Relaxed structures: Fm-3m TiN(100) on R-3m RbLaSe2(10-14)

9 cells of TiN(100) on 2 of RbLaSe2(10-14), with [01-1] along [1-210]; the film is strained by +4.8% and −1.0% in the plane and −0.6% along its normal. The learned potential PET-MAD placed the film on the substrate, for up to three pairs of terminations. DFT then relaxed up to 6 Å on each side of the interface, with the rest of the substrate held and the rest of the film rigid, and the same atoms of each slab alone.

The interface (12 La, 54 N, 12 Rb, 24 Se and 54 Ti atoms), relaxed in r2SCAN+rVV10:
156
Lattice="8.8856 0 0 0 9.4079 0 0 0 43.2" pbc="T T F"
Se 0 1.649 6.804
Se 4.443 1.649 6.804
Rb 2.224 8.343 6.883
Rb 6.667 8.343 6.883
La 2.22 3.541 7.184
La 6.662 3.541 7.184
Se 4.439 5.635 7.191
Se 8.882 5.635 7.191
Se 2.219 3.689 10.088
Se 6.662 3.689 10.088
Rb 4.442 1.017 10.189
Rb 8.884 1.017 10.189
La 4.44 5.773 10.179
La 8.883 5.773 10.179
Se 2.215 7.802 10.377
Se 6.657 7.802 10.377
Se 0 5.765 13.219
Se 4.443 5.765 13.219
Rb 2.221 3.114 13.414
Rb 6.664 3.114 13.414
La 2.221 7.818 13.414
La 6.664 7.818 13.414
Se 0 0.463 13.609
Se 4.443 0.463 13.609
Se 2.221 7.863 16.444
Se 6.664 7.863 16.444
La 0 0.508 16.639
La 4.443 0.508 16.639
Rb 0 5.212 16.639
Rb 4.443 5.212 16.639
Se 2.221 2.561 16.834
Se 6.664 2.561 16.834
Se 4.443 0.542 19.647
Se 0 0.541 19.665
Rb 2.222 7.264 19.81
Rb 6.665 7.263 19.815
La 2.224 2.604 19.869
La 6.661 2.605 19.871
Se 4.442 4.62 19.984
Se 0.002 4.624 20.134
Rb 0 9.367 22.934
Rb 4.444 9.357 22.904
Se 2.265 2.625 22.955
Se 6.621 2.63 22.956
La 4.439 4.709 23.046
Se 2.262 6.703 23.132
Se 6.624 6.696 23.144
La 0.009 4.684 23.192
N 4.403 4.68 25.656
N 1.376 4.674 25.796
N 7.42 4.672 25.813
Ti 2.837 6.326 25.844
N 1.417 1.505 25.924
N 4.401 1.512 25.854
N 7.381 1.505 25.931
Ti 2.848 3.04 25.868
Ti 5.956 3.045 25.879
Ti 5.962 6.329 25.855
N 1.41 7.879 25.945
N 4.401 7.868 25.862
N 7.386 7.883 25.954
Ti 8.84 3.024 26.061
Ti 8.836 6.356 26.051
Ti 2.897 9.388 26.054
Ti 5.904 9.39 26.059
Ti 8.841 9.392 26.134
N 2.928 3.138 27.911
N 5.87 3.138 27.915
Ti 1.474 4.688 27.943
Ti 4.398 4.697 27.857
N 2.925 6.236 27.913
N 5.873 6.237 27.917
Ti 1.493 1.587 28.043
Ti 4.397 1.597 27.987
Ti 7.308 1.587 28.046
N 8.843 3.117 27.985
Ti 7.325 4.688 27.951
N 8.843 6.257 27.982
Ti 1.498 7.782 28.044
Ti 4.397 7.765 27.986
Ti 7.301 7.783 28.047
N 2.926 9.39 27.986
N 5.873 9.39 27.989
N 8.842 9.392 28.037
Ti 2.915 3.136 30.044
Ti 5.885 3.135 30.045
N 4.399 4.686 30.046
Ti 2.913 6.234 30.048
Ti 5.885 6.236 30.048
N 1.442 1.556 30.104
N 4.399 1.553 30.084
N 7.358 1.556 30.106
Ti 8.842 3.118 30.06
N 1.436 4.687 30.067
N 7.363 4.687 30.07
Ti 8.842 6.257 30.057
N 1.441 7.818 30.104
N 4.399 7.821 30.084
N 7.358 7.818 30.106
Ti 2.9 9.391 30.063
Ti 5.9 9.392 30.065
Ti 8.842 9.393 30.089
N 2.92 3.119 32.141
N 5.882 3.119 32.141
N 8.844 3.119 32.141
N 2.92 6.255 32.141
N 5.882 6.255 32.141
N 8.844 6.255 32.141
N 2.92 9.391 32.141
N 5.882 9.391 32.141
N 8.844 9.391 32.141
Ti 1.437 1.552 32.165
Ti 4.399 1.552 32.165
Ti 7.361 1.552 32.165
Ti 1.437 4.688 32.165
Ti 4.399 4.688 32.165
Ti 7.361 4.688 32.165
Ti 1.437 7.824 32.165
Ti 4.399 7.824 32.165
Ti 7.361 7.824 32.165
Ti 2.918 3.118 34.236
Ti 5.88 3.118 34.236
Ti 8.842 3.118 34.236
Ti 2.918 6.254 34.236
Ti 5.88 6.254 34.236
Ti 8.842 6.254 34.236
Ti 2.918 9.39 34.236
Ti 5.88 9.39 34.236
Ti 8.842 9.39 34.236
N 1.439 1.55 34.254
N 4.401 1.55 34.254
N 7.363 1.55 34.254
N 1.439 4.686 34.254
N 4.401 4.686 34.254
N 7.363 4.686 34.254
N 1.439 7.822 34.254
N 4.401 7.822 34.254
N 7.363 7.822 34.254
Ti 1.439 1.549 36.217
Ti 4.401 1.549 36.217
Ti 7.363 1.549 36.217
Ti 1.439 4.685 36.217
Ti 4.401 4.685 36.217
Ti 7.363 4.685 36.217
Ti 1.439 7.821 36.217
Ti 4.401 7.821 36.217
Ti 7.363 7.821 36.217
N 2.921 3.12 36.378
N 5.883 3.12 36.378
N 8.845 3.12 36.378
N 2.921 6.256 36.378
N 5.883 6.256 36.378
N 8.845 6.256 36.378
N 2.921 9.392 36.378
N 5.883 9.392 36.378
N 8.845 9.392 36.378

The strained slab of Fm-3m TiN(100) alone (54 N and 54 Ti atoms), relaxed in r2SCAN+rVV10:
108
Lattice="8.8856 0 0 0 9.4079 0 0 0 24" pbc="T T F"
N 1.44 1.554 6.746
N 4.402 1.554 6.746
N 7.364 1.554 6.746
N 1.44 4.69 6.746
N 4.402 4.69 6.746
N 7.364 4.69 6.746
N 1.44 7.826 6.746
N 4.402 7.826 6.746
N 7.364 7.826 6.746
Ti 2.921 3.122 6.899
Ti 5.883 3.122 6.899
Ti 8.845 3.122 6.899
Ti 2.921 6.258 6.899
Ti 5.883 6.258 6.899
Ti 8.845 6.258 6.899
Ti 2.921 9.394 6.899
Ti 5.883 9.394 6.899
Ti 8.845 9.394 6.899
Ti 1.44 1.554 8.906
Ti 4.402 1.554 8.906
Ti 7.364 1.554 8.906
N 2.921 3.123 8.852
N 5.883 3.122 8.852
N 8.845 3.122 8.852
Ti 1.44 4.69 8.906
Ti 4.403 4.69 8.906
Ti 7.363 4.691 8.906
N 2.921 6.258 8.852
N 5.883 6.258 8.852
N 8.845 6.258 8.852
Ti 1.44 7.827 8.906
Ti 4.402 7.826 8.906
Ti 7.364 7.826 8.906
N 2.921 9.394 8.852
N 5.883 9.394 8.852
N 8.845 9.394 8.852
N 1.44 1.554 10.985
N 4.402 1.554 10.985
N 7.364 1.554 10.985
Ti 2.921 3.122 10.951
Ti 5.883 3.122 10.951
Ti 8.845 3.122 10.951
N 1.44 4.69 10.985
N 4.402 4.69 10.985
N 7.364 4.691 10.985
Ti 2.921 6.258 10.951
Ti 5.883 6.258 10.951
Ti 8.845 6.258 10.951
N 1.44 7.827 10.985
N 4.402 7.826 10.985
N 7.364 7.826 10.985
Ti 2.921 9.394 10.951
Ti 5.883 9.394 10.952
Ti 8.845 9.394 10.951
N 2.922 3.122 13.037
N 5.884 3.122 13.037
N 8.846 3.122 13.037
N 2.922 6.258 13.037
N 5.884 6.258 13.037
N 8.846 6.258 13.037
N 2.922 9.394 13.037
N 5.884 9.394 13.037
N 8.846 9.394 13.037
Ti 1.439 1.555 13.061
Ti 4.401 1.555 13.061
Ti 7.363 1.555 13.061
Ti 1.439 4.691 13.061
Ti 4.401 4.691 13.061
Ti 7.363 4.691 13.061
Ti 1.439 7.827 13.061
Ti 4.401 7.827 13.061
Ti 7.363 7.827 13.061
Ti 2.921 3.121 15.132
Ti 5.883 3.121 15.132
Ti 8.845 3.121 15.132
Ti 2.921 6.257 15.132
Ti 5.883 6.257 15.132
Ti 8.845 6.257 15.132
Ti 2.921 9.393 15.132
Ti 5.883 9.393 15.132
Ti 8.845 9.393 15.132
N 1.442 1.553 15.15
N 4.403 1.553 15.15
N 7.365 1.553 15.15
N 1.442 4.689 15.15
N 4.403 4.689 15.15
N 7.365 4.689 15.15
N 1.442 7.825 15.15
N 4.403 7.825 15.15
N 7.365 7.825 15.15
Ti 1.441 1.552 17.113
Ti 4.403 1.552 17.113
Ti 7.365 1.552 17.113
Ti 1.441 4.688 17.113
Ti 4.403 4.688 17.113
Ti 7.365 4.688 17.113
Ti 1.441 7.824 17.113
Ti 4.403 7.824 17.113
Ti 7.365 7.824 17.113
N 2.924 3.123 17.274
N 5.886 3.123 17.274
N 8.848 3.123 17.274
N 2.924 6.259 17.274
N 5.886 6.259 17.274
N 8.848 6.259 17.274
N 2.924 9.395 17.274
N 5.886 9.395 17.274
N 8.848 9.395 17.274
